Relaxed structures: amorphous SiO2/HfO2 with an oxide layer of 50% Ge and 50% V

Each slab has the added oxide between SiO2 below and HfO2 above. Learned potentials melted, quenched and relaxed it. DFT then relaxed only its middle, for up to 12 steps.

A slab (Ge4Hf24O114Si24V4), relaxed in r2SCAN:
170
Lattice="10.5 0 0 0 10.5 0 0 0 29" pbc="T T F"
O 1.002 2.716 5.014
O 2.278 7.878 5.036
O 2.104 0.169 5.077
O 9.487 4.816 5.131
O 1.642 5.239 5.143
O 3.65 2.209 5.279
O 10.461 9.365 5.339
Si 2.14 1.703 5.629
Si 0.465 4.179 5.556
Si 1.547 9.244 5.618
O 4.192 6.049 5.721
Si 2.596 6.413 5.741
O 9.032 7.354 5.722
O 7.857 9.764 5.685
O 6.905 5.936 5.779
O 5.622 3.816 5.878
Si 8.516 5.862 5.992
O 6.033 1.217 6.051
Si 4.952 2.414 6.227
Si 9.152 8.893 6.15
Si 5.515 5.344 6.394
Si 6.982 0.121 6.753
O 0.287 3.91 7.146
O 1.738 9.137 7.221
O 2.01 1.713 7.265
O 2.138 6.531 7.296
O 8.753 5.523 7.556
O 6.092 9.52 7.583
O 8.085 0.843 7.737
O 4.447 2.524 7.777
O 9.304 9.105 7.786
O 5.449 5.414 8.03
O 3.814 0.083 8.145
Si 2.284 7.912 8.118
Si 9.769 4.477 8.247
Si 3.244 1.565 8.307
O 3.886 8.082 8.367
Si 4.805 9.402 8.554
O 9.084 3.141 8.799
Si 8.87 10.327 8.754
O 10.095 0.698 9.349
O 1.352 7.928 9.43
O 10.223 5.35 9.504
Si 6.086 5.237 9.6
O 2.877 1.974 9.82
Si 9.7 2.169 9.928
O 6.476 3.697 9.974
O 7.513 6.077 9.959
O 5.404 9.413 10.024
O 7.936 9.911 10.019
O 0.523 2.814 10.553
O 4.846 5.601 10.64
Si 9.075 5.881 10.555
O 3.051 9.758 10.768
Si 6.546 10.239 10.786
O 6.117 1.301 10.897
Si 1.08 7.454 10.945
O 8.505 2.046 10.975
Si 1.931 2.276 11.088
Si 7.003 2.649 11.108
O 9.981 7.114 11.135
O 2.347 6.442 11.241
O 8.993 4.743 11.675
Si 3.87 6.22 11.787
O 1.71 1.003 12.069
O 2.517 3.4 12.101
O 1.23 8.606 12.094
V 2.418 9.904 12.197
O 4.666 7.533 12.308
O 6.414 9.624 12.275
O 7.042 3.328 12.588
Si 8.302 4.271 13.066
Si 5.202 8.848 13.065
O 3.554 5.436 13.247
O 3.854 9.745 13.301
O 8.557 0.234 13.587
O 7.668 5.591 13.755
V 2.733 3.393 13.867
O 9.459 3.695 14.029
O 4.041 2.533 14.163
O 0.863 10.012 14.335
O 9.173 7.899 14.378
O 6.109 8.673 14.402
V 7.355 10.265 14.512
O 1.457 2.465 14.607
O 6.291 1.082 14.722
Ge 2.846 6.313 14.708
O 1.379 7.246 14.658
Ge 0.203 8.524 14.912
Ge 8.411 6.448 15.082
O 2.113 4.743 15.15
O 4.124 7.11 15.443
Hf 0.135 3.962 15.623
O 9.688 5.632 15.944
Hf 0.998 0.724 15.951
O 2.856 0.594 16.059
Hf 4.75 1.184 16.116
O 8.005 9.875 16.077
O 7.154 6.737 16.169
O 9.954 2.197 16.354
Hf 5.678 8.05 16.419
O 10.471 9.244 16.619
O 4.014 2.966 16.74
O 5.143 9.862 16.657
Ge 8.831 9.389 17.63
O 0.449 4.008 17.937
O 4.581 7.347 17.982
O 7.247 8.498 18.046
O 0.857 0.949 18.097
O 5.617 1.49 18.104
Hf 9.847 2.294 18.399
O 8.576 0.495 18.506
O 5.699 4.794 18.499
Hf 4.447 3.197 18.566
O 3.18 4.929 18.792
O 9.554 8.421 19.027
V 4.329 6.317 19.216
O 8.133 2.937 19.273
O 2.626 9.552 19.299
Hf 6.842 1.089 19.609
O 2.853 2.564 19.653
Hf 1.445 4.392 19.673
Hf 1.882 0.778 19.809
Hf 7.109 4.571 19.858
O 8.283 6.111 19.864
Hf 7.68 7.963 19.912
Hf 1.266 8.192 19.851
O 3.113 7.077 20.037
O 0.341 2.686 20.233
O 0.662 6.201 20.233
O 5.763 2.802 20.333
O 5.748 6.451 20.341
O 6.354 9.781 20.26
O 0.439 9.924 20.448
O 6.956 1.054 21.945
O 6.959 4.561 21.947
O 1.709 1.059 21.957
O 1.712 4.556 21.963
O 1.709 8.051 21.956
O 6.957 8.053 21.951
O 4.429 1.047 22.145
O 9.684 1.057 22.146
O 9.683 8.055 22.145
O 4.434 4.55 22.154
O 9.685 4.554 22.151
O 4.432 8.048 22.151
Hf 0.302 2.805 22.445
Hf 5.545 2.799 22.429
Hf 0.303 6.304 22.442
Hf 5.551 6.3 22.439
Hf 0.3 9.804 22.436
Hf 5.546 9.8 22.434
Hf 2.965 1.046 23.541
Hf 8.212 1.054 23.53
Hf 2.968 4.547 23.547
Hf 8.212 4.554 23.534
Hf 2.965 8.046 23.542
Hf 8.215 8.054 23.533
O 1.673 2.799 23.92
O 6.92 2.806 23.896
O 1.672 6.306 23.919
O 6.922 6.305 23.913
O 1.673 9.803 23.908
O 6.921 9.81 23.903
O 4.116 2.794 23.964
O 9.36 2.803 23.966
O 4.116 6.296 23.969
O 9.362 6.306 23.96
O 4.116 9.796 23.967
O 9.362 9.804 23.959

A slab (Ge4Hf24O114Si24V4), relaxed in r2SCAN:
170
Lattice="10.5 0 0 0 10.5 0 0 0 30" pbc="T T F"
O 3.56 4.599 5.364
O 1.228 3.155 5.567
O 6.222 5.467 5.618
O 5.62 2.829 5.691
O 1.014 5.761 5.717
O 0.452 0.403 5.962
Si 5.069 4.354 6.011
Si 2.032 4.522 6.016
O 8.871 6.285 6.032
O 6.392 0.08 6.075
O 6.923 8.059 6.14
O 0.21 8.219 6.222
Si 7.275 6.494 6.373
Si 0.953 1.858 6.528
Si 10.4 6.647 6.518
Si 6.131 1.59 6.643
Si 10.399 9.663 6.894
Si 7.186 9.444 6.954
O 2.431 1.623 7.138
O 8.786 9.761 7.065
O 7.603 1.926 7.202
O 10.278 2.245 7.582
O 4.848 4.446 7.618
O 2.263 4.556 7.628
O 5.017 1.381 7.796
O 8.531 4.134 7.957
O 7.056 6.276 7.965
Si 8.781 2.547 8.089
O 0.083 6.417 8.129
Si 3.51 1.493 8.33
O 0.661 9.747 8.34
O 6.623 9.384 8.489
Si 3.548 4.322 8.587
Si 7.683 5.137 8.896
O 3.064 0.186 9.139
O 3.448 2.837 9.234
O 8.627 2.099 9.621
Si 1.561 10.265 9.589
Si 10.321 6.054 9.674
O 6.568 4.416 9.796
O 3.627 5.367 9.791
O 8.76 5.745 9.908
Si 6.563 9.382 10.112
O 0.66 4.764 10.217
O 0.818 1.049 10.259
O 7.041 0.325 10.716
O 0.064 7.264 10.717
O 7.462 8.133 10.669
O 5.063 9.078 10.681
O 1.81 9.182 10.752
Si 8.007 1.594 11.028
Si 6.551 4.307 11.423
Si 3.802 5.299 11.403
Si 0.366 1.348 11.794
O 7.276 2.879 11.752
Si 0.942 4.449 11.803
O 4.028 6.828 11.822
O 9.262 1.101 11.94
O 4.995 4.298 11.859
O 7.141 5.704 12.016
O 0.618 2.91 12.149
O 2.496 4.709 12.123
Si 7.377 7.318 12.092
Si 4.647 8.299 12.055
Si 10.346 7.133 12.332
Si 1.873 9.329 12.375
O 1.225 0.301 12.722
O 0.093 5.546 12.678
O 8.832 7.523 12.797
O 6.074 8.011 12.837
O 3.452 9.143 12.795
O 0.934 8.142 12.992
O 6.784 0.509 14.442
O 7.41 4.435 14.694
O 0.068 3.612 15.075
O 1.899 9.523 15.49
Ge 8.905 4.12 15.603
O 6.42 8.627 15.714
V 6.429 10.357 15.825
Ge 6.212 4.421 16.011
O 8.475 2.464 16.074
O 9.494 5.723 16.06
O 5.249 3.028 16.247
O 5.328 5.913 16.178
O 2.576 2.553 16.342
O 4.801 0.253 16.388
V 1.204 3.566 16.422
O 10.069 8.384 16.364
O 0.098 0.638 16.692
V 0.886 9.55 16.695
O 1.505 5.11 17.008
O 7.713 0.165 17.115
Ge 9.105 1.349 17.197
Ge 9.353 7.039 17.153
Hf 5.882 7.493 17.214
O 7.413 4.413 17.322
Hf 4.211 1.816 17.366
O 0.245 3.136 17.79
O 7.696 6.997 17.786
O 1.82 9.337 18.157
O 10.16 6.759 18.706
O 5.913 8.919 18.755
O 2.775 1.34 18.891
O 5.733 1.287 18.879
O 8.86 1.524 18.942
O 5.294 3.92 19.009
Hf 0.654 4.89 18.987
O 5.423 6.356 19.04
O 2.645 3.87 19.081
O 2.628 6.153 19.082
O 9.084 9.244 19.086
Hf 7.207 5.05 19.201
Hf 7.406 10.31 19.323
O 9.145 4.44 19.369
V 3.969 4.917 19.685
Hf 2.276 10.157 19.933
Hf 9.355 7.869 20.433
Hf 9.094 2.743 20.53
Hf 5.702 7.828 20.519
O 3.685 8.747 20.455
Hf 5.637 2.323 20.559
Hf 2.3 2.488 20.596
O 0.538 3.469 20.585
Hf 2.205 7.279 20.636
O 0.821 8.733 20.583
O 7.24 3.63 20.682
O 7.553 6.457 20.729
O 0.97 0.898 20.936
O 7.358 8.945 20.882
O 7.433 1.119 20.993
O 0.523 6.152 20.988
O 3.929 1.04 21.081
O 4.008 3.72 21.064
O 4.079 6.214 21.074
O 2.277 2.186 22.675
O 5.78 2.19 22.672
O 9.271 2.193 22.677
O 2.293 7.435 22.669
O 5.787 7.439 22.669
O 9.279 7.44 22.675
O 2.286 4.908 22.868
O 5.786 4.911 22.871
O 9.285 4.914 22.878
O 2.282 10.16 22.864
O 5.786 10.164 22.863
O 9.284 10.163 22.867
Hf 0.533 0.776 23.158
Hf 4.034 0.777 23.153
Hf 7.534 0.782 23.156
Hf 0.538 6.024 23.158
Hf 4.037 6.027 23.155
Hf 7.534 6.03 23.16
Hf 2.283 3.44 24.261
Hf 5.782 3.44 24.261
Hf 9.281 3.441 24.265
Hf 2.288 8.688 24.253
Hf 5.787 8.692 24.253
Hf 9.285 8.693 24.258
O 0.527 2.144 24.631
O 4.033 2.146 24.628
O 7.527 2.148 24.633
O 0.543 7.395 24.625
O 4.041 7.397 24.626
O 7.531 7.399 24.633
O 0.537 4.586 24.69
O 4.032 4.59 24.686
O 7.532 4.591 24.69
O 0.535 9.835 24.684
O 4.035 9.839 24.678
O 7.537 9.842 24.681

A slab (Ge4Hf24O114Si24V4), relaxed in r2SCAN:
170
Lattice="10.5 0 0 0 10.5 0 0 0 30" pbc="T T F"
O 8.038 7.598 5.477
O 9.515 9.741 5.5
O 1.297 8.131 5.563
O 1.598 0.231 5.727
O 1.614 5.299 5.68
O 8.597 4.931 5.863
O 2.584 2.646 5.976
O 6.602 9.758 5.956
Si 8.099 9.102 6.107
Si 0.568 9.525 6.06
O 4.185 0.449 6.438
Si 8.619 6.443 6.441
Si 1.216 6.733 6.403
O 0.085 3.268 6.475
Si 1.607 3.85 6.484
Si 2.69 1.112 6.559
O 10.165 6.702 6.843
Si 9.147 3.828 6.938
O 7.977 2.748 7.104
Si 5.559 10.349 7.096
O 2.138 6.81 7.738
O 8.351 9.051 7.719
O 0.426 9.484 7.686
O 6.371 1.012 7.843
O 7.773 6.522 7.814
O 2.039 4.202 8.003
O 2.243 1.185 8.129
O 9.152 0.88 8.304
Si 7.746 1.691 8.3
O 5.19 9.317 8.328
O 9.245 4.48 8.446
Si 9.56 9.828 8.474
Si 2.451 5.575 8.751
Si 8.066 5.465 8.994
O 4.051 5.562 8.996
O 6.657 4.666 9.073
Si 2.344 0.678 9.667
Si 5.191 4.715 9.739
O 7.557 2.144 9.846
O 4.713 3.189 9.783
Si 5.633 9.023 9.872
O 9.639 9.491 10.012
O 2.082 9.622 10.118
O 3.885 0.886 10.162
O 1.718 5.761 10.186
O 6.594 7.741 10.174
O 6.553 10.255 10.341
O 8.553 6.161 10.366
O 1.36 1.607 10.562
O 4.388 8.738 10.855
Si 7.083 1.116 11.008
Si 4.442 2.165 10.988
O 5.225 5.275 11.234
Si 7.696 7.216 11.254
Si 2.946 9.137 11.437
Si 9.275 9.787 11.546
O 0.811 3.855 11.739
Si 1.282 5.401 11.717
O 8.394 0.623 11.847
O 5.826 1.799 11.781
Si 1.656 2.495 11.899
O 3.281 2.734 11.956
O 8.5 8.419 11.992
O 0.179 6.42 12.318
O 2.365 7.902 12.358
O 0.127 9.706 12.393
O 7.105 6.448 12.544
O 2.964 10.325 12.538
Si 5.637 5.818 12.672
O 2.532 5.419 12.787
O 4.639 6.995 13.186
O 1.209 1.794 13.292
Hf 0.443 8.033 13.42
Si 3.096 6.694 13.615
O 5.61 4.558 13.688
Ge 2.002 0.363 13.905
O 1.994 7.389 14.685
O 9.612 7.499 14.847
O 0.822 9.906 14.84
O 3.316 0.49 15.048
V 4.598 4.337 15.121
O 3.341 3.148 15.174
O 3.654 5.852 15.167
O 7.29 0.517 16.008
O 4.386 8.442 16.023
O 7.244 7.208 16.082
Ge 3.155 1.754 16.237
O 5.548 4.146 16.358
V 8.952 7.448 16.371
O 1.452 1.62 16.68
Hf 2.884 7.234 16.678
Ge 5.765 7.796 16.803
Hf 0.637 10.268 16.924
O 9.187 9.081 17.026
O 9.777 6.293 17.248
O 1.824 8.788 17.191
V 7.902 0.062 17.375
O 4.37 1.661 17.427
O 9.418 0.973 17.645
O 4.924 6.479 17.581
O 6.34 9.043 17.952
O 2.126 6.414 18.422
O 7.009 0.798 18.709
O 9.345 3.871 18.784
O 1.166 0.411 18.894
O 1.364 3.785 18.857
O 4.099 3.932 18.932
Hf 0.101 2.214 19.039
O 6.55 3.829 18.955
Hf 0.108 5.459 19.049
Hf 5.232 2.204 19.138
O 7.842 7.369 19.297
Hf 5.257 5.504 19.392
O 4.28 10.49 19.445
Ge 5.366 9.15 19.494
O 0.002 7.46 19.652
O 4.408 7.727 19.733
Hf 2.456 7.195 20.344
Hf 2.509 0.421 20.408
O 9.161 1.986 20.429
Hf 2.699 3.852 20.422
Hf 7.949 3.901 20.387
V 8.958 7.498 20.461
Hf 7.964 0.405 20.581
O 3.788 2.11 20.576
O 9.182 5.583 20.629
O 3.773 5.59 20.749
O 1.277 2.119 20.842
O 9.085 9.263 20.765
O 6.433 9.41 20.825
O 6.587 2.06 20.904
O 6.542 5.414 20.917
O 1.295 5.515 20.856
O 1.881 9.067 20.871
O 2.517 0.341 22.547
O 2.514 3.841 22.549
O 2.517 7.341 22.546
O 7.767 0.341 22.552
O 7.766 3.841 22.553
O 7.769 7.34 22.552
O 5.239 0.341 22.744
O 10.488 0.341 22.74
O 5.237 3.839 22.743
O 10.487 3.842 22.744
O 5.241 7.34 22.743
O 10.488 7.342 22.743
Hf 1.103 2.092 23.031
Hf 6.354 2.091 23.036
Hf 1.102 5.593 23.03
Hf 6.354 5.589 23.034
Hf 1.104 9.091 23.029
Hf 6.355 9.091 23.033
Hf 3.767 0.339 24.133
Hf 9.02 0.339 24.135
Hf 3.766 3.838 24.134
Hf 9.017 3.84 24.138
Hf 3.767 7.34 24.131
Hf 9.018 7.341 24.136
O 2.471 2.093 24.506
O 7.723 2.093 24.511
O 2.47 5.595 24.505
O 7.721 5.592 24.51
O 2.472 9.094 24.503
O 7.723 9.093 24.509
O 4.914 2.09 24.561
O 10.165 2.089 24.557
O 4.912 5.589 24.556
O 10.164 5.591 24.558
O 4.914 9.089 24.556
O 10.165 9.091 24.556

A slab (Ge4Hf24O114Si24V4), relaxed in r2SCAN:
170
Lattice="10.5 0 0 0 10.5 0 0 0 30" pbc="T T F"
O 3.55 8.438 5.429
O 6.117 7.909 5.491
O 0.806 8.001 5.624
O 8.722 7.001 5.662
O 2.307 5.9 5.87
O 5.354 0.035 6.088
O 6.654 5.325 6.131
Si 2.321 7.546 6.051
Si 4.986 8.916 6.116
Si 7.18 6.887 6.221
O 6.625 2.439 6.493
Si 10.06 7.42 6.528
Si 6.469 0.862 7.013
O 7.717 10.283 6.957
O 0.992 3.598 7.064
Si 6.401 3.985 7.074
Si 1.484 5.181 7.119
O 0.138 6.085 7.288
O 4.889 4.062 7.644
O 9.618 8.591 7.579
O 7.299 7.582 7.707
O 2.421 7.739 7.666
O 4.834 8.659 7.722
Si 8.091 9.01 7.944
O 7.447 4.266 8.273
O 2.571 5.163 8.345
Si 1.266 2.675 8.399
O 0.709 1.144 8.512
Si 3.432 8.661 8.516
O 2.777 10.134 8.509
O 6.251 1.048 8.638
O 2.889 2.609 8.59
Si 3.678 4.028 8.71
O 7.661 9.493 9.437
Si 1.564 0.144 9.458
O 0.807 3.466 9.715
Si 7.92 4.393 9.812
Si 6.782 0.27 9.958
O 8.785 5.774 9.96
O 0.452 9.589 10.011
O 3.544 8.185 10.056
O 4.165 4.23 10.203
O 8.874 3.186 10.308
O 2.208 0.877 10.764
O 6.681 4.322 10.857
O 5.512 0.135 11.033
Si 10.342 3.303 10.987
O 5.272 6.492 11.017
O 7.672 1.034 11.122
Si 5.234 4.886 11.208
O 0.129 7.392 11.199
Si 9.659 6.098 11.297
Si 4.023 7.443 11.396
Si 0.047 9 11.479
O 10.48 4.75 11.722
O 0.225 2.047 11.945
O 2.809 6.543 12.037
O 9.073 9.206 12.131
Si 6.48 0.766 12.249
Si 1.435 0.963 12.195
O 8.53 6.314 12.453
O 0.986 9.907 12.492
O 4.514 8.436 12.582
O 4.566 4.541 12.661
Ge 2.944 5.101 13.03
O 6.138 2.037 13.156
O 6.848 10.032 13.245
O 2.369 1.477 13.401
Si 8.331 9.477 13.549
O 1.809 4.392 13.958
Ge 9.069 6.708 14.047
O 0.238 7.375 14.018
O 6.72 4.472 14.065
V 4.353 8.91 14.28
O 4.354 0.148 14.428
O 9.174 0.084 14.394
O 8.121 8.126 14.444
V 6.561 3.045 14.65
Si 3.282 1.355 14.73
O 2.904 8.311 14.819
O 8.224 2.588 14.864
O 4.263 2.681 14.948
O 9.141 5.263 15.012
O 5.307 8.182 15.505
O 3.994 5.473 15.607
Ge 8.748 1.127 15.717
V 0.537 7.888 15.686
O 0.652 9.513 15.978
O 2.491 1.009 16.068
Ge 4.31 3.905 16.254
O 6.059 3.544 16.464
O 9.732 7.155 16.522
O 7.335 0.715 16.607
O 0.712 4.127 16.584
V 9.801 5.067 16.647
O 1.715 7.022 16.619
Hf 3.809 7.202 16.602
O 10.059 1.367 16.838
O 8.686 4.042 17.288
Hf 1.17 0.524 17.498
O 3.485 3.512 17.705
O 5.116 6.558 17.969
O 3.109 8.595 18.073
O 0.058 5.68 18.39
O 2.664 5.799 18.435
O 8.176 9.102 18.363
Hf 1.514 4.043 18.508
Hf 7.01 0.412 18.551
Hf 6.927 3.714 18.633
O 7.586 5.814 18.559
O 0.638 9.383 18.615
O 2.007 2 18.662
Hf 1.364 7.46 18.727
O 5.597 9.478 18.684
O 5.588 1.858 18.794
Hf 6.705 7.648 18.818
O 8.227 2.161 19.06
Hf 3.768 2.318 19.568
O 5.258 4.155 19.693
O 10.393 3.549 19.837
Hf 4.144 5.782 19.843
Hf 4.01 9.093 19.848
Hf 9.136 5.771 19.905
Hf 9.463 9.353 19.917
O 10.242 0.819 19.986
O 10.413 7.465 20.128
Si 9.474 2.229 20.177
O 3.328 0.427 20.25
O 2.719 4.033 20.285
O 2.667 7.506 20.345
O 5.294 7.457 20.293
O 7.776 0.12 20.413
O 7.927 4.136 20.407
O 7.978 7.492 20.39
O 3.893 2.23 21.985
O 9.142 2.228 21.983
O 3.894 5.719 21.983
O 9.143 5.724 21.983
O 3.896 9.22 21.979
O 9.149 9.222 21.983
O 1.363 2.223 22.174
O 6.614 2.224 22.177
O 1.364 5.722 22.174
O 6.615 5.722 22.179
O 1.369 9.223 22.181
O 6.619 9.221 22.171
Hf 2.48 0.474 22.464
Hf 7.732 0.474 22.459
Hf 2.483 3.974 22.465
Hf 7.732 3.973 22.465
Hf 2.483 7.471 22.461
Hf 7.735 7.472 22.465
Hf 5.145 2.223 23.57
Hf 10.394 2.223 23.568
Hf 5.146 5.721 23.571
Hf 10.397 5.722 23.568
Hf 5.148 9.22 23.563
Hf 10.396 9.222 23.57
O 3.849 0.475 23.934
O 9.097 0.476 23.936
O 3.85 3.98 23.944
O 9.101 3.98 23.941
O 3.853 7.473 23.933
O 9.103 7.475 23.94
O 1.039 0.474 23.993
O 6.29 0.47 23.984
O 1.044 3.97 23.991
O 6.294 3.969 23.995
O 1.045 7.47 23.991
O 6.295 7.474 23.991

A slab (Ge4Hf24O114Si24V4), relaxed in r2SCAN:
170
Lattice="10.5 0 0 0 10.5 0 0 0 30" pbc="T T F"
O 10.174 3.996 5.454
O 0.719 6.55 5.522
O 10.313 9.225 5.615
O 9.475 1.37 5.845
O 7.575 3.194 5.756
O 2.319 4.42 5.833
O 6.128 1.006 5.932
O 4.923 3.544 6.107
Si 0.816 5 6.086
Si 9.132 2.937 6.163
Si 0.765 8.012 6.226
O 2.261 8.677 6.286
Si 6.217 2.586 6.433
O 4.152 6.164 6.375
Si 10.264 0.127 6.499
O 5.412 8.695 6.509
Si 3.755 4.588 6.605
O 3.888 0.28 6.685
O 1.303 0.606 6.715
Si 5.433 10.312 6.826
Si 2.505 10.096 7.088
Si 4.936 7.294 7.251
O 0.504 5.069 7.684
O 6.242 6.45 7.698
O 9.269 3.171 7.767
O 0.287 7.834 7.77
O 9.679 10.195 7.962
O 6.409 2.52 8.058
O 8.171 8.088 8.12
O 3.454 4.271 8.169
O 6.099 10.469 8.309
Si 9.619 8.668 8.52
Si 9.75 4.507 8.552
O 4.032 7.667 8.555
O 8.523 5.543 8.678
Si 7.463 6.754 8.691
O 2.544 9.824 8.68
Si 6.594 1.3 9.12
O 8.12 1.096 9.633
Si 3.27 8.698 9.59
Si 3.135 4.032 9.735
O 2.335 2.624 10.068
O 10.166 4.187 10.056
O 9.993 8.368 10.056
O 2.103 5.198 10.165
O 6.867 7.074 10.157
O 5.711 1.702 10.399
O 2.12 8.005 10.519
O 4.298 9.434 10.597
O 4.433 4.31 10.691
O 10.396 1.531 11.011
Si 0.788 4.839 11.023
Si 8.845 1.084 11.096
Si 0.629 7.799 11.081
Si 1.375 2.182 11.368
O 0.311 6.276 11.543
O 8.662 10.084 11.692
Si 6.731 7.085 11.765
Si 6.204 1.748 11.951
O 7.821 1.954 12.029
O 1.084 3.649 12.086
O 2.211 1.141 12.227
Si 5.067 4.497 12.173
O 6.279 5.581 12.186
Si 4.784 9.507 12.15
O 5.642 8.139 12.339
O 8.171 7.543 12.37
O 0.203 8.592 12.437
O 5.709 0.309 12.515
Si 9.084 8.856 12.624
O 5.566 3.043 12.673
O 3.542 9.564 13.183
O 3.968 5.05 13.268
Ge 2.719 0.506 13.836
O 9.061 9.207 14.204
O 0.999 0.075 14.339
O 9.754 2.429 14.414
O 3.343 1.988 14.501
O 1.491 5.508 14.644
V 3.247 5.333 14.84
V 0.149 9.284 15.011
O 1.505 8.198 15.311
O 7.518 3.492 15.588
O 3.747 6.776 15.571
O 3.296 10.312 15.69
V 9.2 2.919 15.801
O 3.516 4.116 15.928
Ge 0.429 5.937 15.95
O 9.797 7.239 16.105
Hf 3.546 2.001 16.495
O 10.194 4.363 16.465
Hf 3.067 8.643 16.525
O 10.193 9.776 16.552
O 6.323 5.742 16.711
O 5.299 8.467 16.834
O 5.322 1.019 16.91
O 1.678 1.522 16.918
O 9.216 1.68 16.972
Ge 6.87 4.085 17.099
O 1.117 6.14 17.603
V 5.398 6.872 17.643
O 5.448 3.436 17.775
Ge 5.47 10.077 17.777
O 1.644 9.194 17.912
Hf 0.275 0.817 18.007
Hf 10.43 8.009 18.028
O 8.227 3.971 18.246
O 3.84 6.544 18.265
O 3.902 9.746 18.485
O 3.225 2.808 18.596
Hf 10.335 4.713 18.651
O 6.845 9.678 18.677
O 9.238 6.467 18.759
O 9.676 9.654 18.939
O 6.304 7.017 19.03
O 0.057 2.707 19.055
Hf 5.035 3.002 19.736
O 1.413 0.696 19.805
O 6.596 1.696 19.781
O 1.297 7.729 19.819
O 1.382 4.72 19.934
Hf 2.49 9.455 19.907
Hf 2.036 2.631 20.13
Hf 8.135 2.856 20.09
Hf 2.744 6.257 20.097
Hf 8.1 9.907 20.121
Hf 7.791 6.144 20.174
O 6.609 4.369 20.263
O 9.056 1.112 20.648
O 3.846 1.469 20.639
O 3.871 4.547 20.615
O 9.202 4.646 20.583
O 3.75 8.006 20.652
O 8.526 8.033 20.68
O 2.582 2.849 22.242
O 7.833 2.851 22.247
O 2.574 6.335 22.245
O 7.824 6.335 22.247
O 2.581 9.839 22.244
O 7.833 9.839 22.245
O 5.107 2.844 22.44
O 10.357 2.841 22.437
O 5.1 6.343 22.446
O 10.35 6.337 22.442
O 5.103 9.84 22.441
O 10.357 9.835 22.434
Hf 3.992 1.093 22.729
Hf 9.243 1.088 22.727
Hf 3.986 4.592 22.732
Hf 9.233 4.588 22.733
Hf 3.986 8.09 22.733
Hf 9.238 8.086 22.73
Hf 1.324 2.84 23.825
Hf 6.575 2.843 23.829
Hf 1.319 6.335 23.829
Hf 6.57 6.341 23.833
Hf 1.323 9.836 23.825
Hf 6.573 9.84 23.827
O 2.615 1.092 24.193
O 7.866 1.093 24.194
O 2.61 4.589 24.203
O 7.86 4.591 24.208
O 2.611 8.088 24.2
O 7.863 8.088 24.198
O 0.176 1.086 24.252
O 5.426 1.092 24.255
O 0.169 4.587 24.259
O 5.419 4.591 24.261
O 0.172 8.089 24.257
O 5.422 8.095 24.262
